Relaxed structures: Si0.90625Ge0.09375/Si0.71875Ge0.28125 on Si0.75Ge0.25(001)

Each layer is strained to the substrate's lattice, and an alloy is one quasirandom cell.

A superlattice of the two layers (Ge14Si82), relaxed in r2SCAN:
96
Lattice="7.7584 0 0 0 7.7584 0 0 0 32.7253" pbc="T T T"
Si 3.881 0.007 0.666
Si 7.756 0.006 0.666
Si 0.001 3.873 0.678
Si 3.877 3.871 0.669
Si 1.94 0.009 2.011
Si 5.818 0 2.023
Si 1.942 3.87 2.025
Si 5.816 3.878 2.024
Si 1.942 1.932 3.376
Si 5.816 1.939 3.377
Si 1.941 5.825 3.355
Si 5.817 5.819 3.377
Si 0.003 1.934 4.721
Si 3.876 1.934 4.731
Si 0.011 5.823 4.716
Si 3.868 5.823 4.719
Si 0.005 -0.001 6.077
Si 0.029 3.878 6.055
Si 3.849 3.883 6.063
Si 3.874 7.752 6.086
Si 1.936 0.003 7.443
Si 1.935 3.876 7.442
Ge 5.823 3.901 7.42
Si 5.822 7.737 7.422
Si 1.939 1.938 8.807
Ge 5.818 1.912 8.83
Si 1.916 5.82 8.784
Si 5.843 5.844 8.805
Si 0.03 1.934 10.19
Si 3.849 1.936 10.195
Si 0.005 5.825 10.165
Ge 3.875 5.823 10.17
Si 0.004 3.884 11.519
Si 0.01 7.754 11.536
Si 3.869 0.02 11.56
Si 3.875 3.86 11.552
Si 5.823 0.004 12.887
Si 1.929 3.884 12.888
Si 5.829 3.876 12.881
Si 1.935 7.754 12.906
Si 1.929 1.945 14.238
Si 5.829 1.942 14.241
Si 5.823 5.817 14.234
Si 1.935 5.813 14.252
Si 0.003 1.939 15.602
Si 3.876 1.963 15.57
Si 3.884 5.796 15.583
Si 7.754 5.82 15.606
Si 3.881 3.874 16.945
Si 7.756 3.875 16.949
Si 0.004 0.004 16.962
Ge 3.876 0.006 16.957
Si 1.916 0.001 18.345
Si 5.843 0.026 18.323
Si 1.939 3.878 18.295
Si 5.819 3.854 18.296
Si 5.823 1.947 19.685
Si 1.936 1.958 19.671
Si 1.935 5.8 19.668
Ge 5.824 5.814 19.681
Si 0.008 1.97 21.032
Si 3.872 1.966 21.026
Si 3.848 5.793 21.036
Si 0.031 5.79 21.051
Ge 0.042 0.004 22.412
Si 3.89 3.882 22.402
Si 7.748 3.877 22.411
Ge 3.838 7.756 22.403
Ge 1.941 3.881 23.807
Si 5.819 3.885 23.756
Ge 5.815 7.754 23.806
Si 1.945 7.757 23.858
Si 1.961 1.929 25.194
Ge 5.796 1.981 25.192
Si 1.937 5.83 25.217
Ge 5.822 5.778 25.216
Ge 0.032 1.946 26.598
Si 3.849 1.971 26.576
Si 0.026 5.812 26.602
Si 3.853 5.789 26.581
Ge 3.873 0.003 27.946
Si 0.018 3.901 27.978
Si 3.859 3.877 27.955
Si 0.007 7.736 27.969
Si 5.839 0.019 29.314
Si 1.942 3.883 29.34
Si 5.815 3.861 29.288
Si 1.919 7.754 29.345
Si 1.935 1.94 30.685
Si 5.823 1.946 30.668
Si 1.94 5.818 30.698
Ge 5.817 5.813 30.682
Si 3.883 1.939 32.026
Si 7.754 1.945 32.036
Si 0.02 5.813 32.062
Si 3.858 5.819 32.062
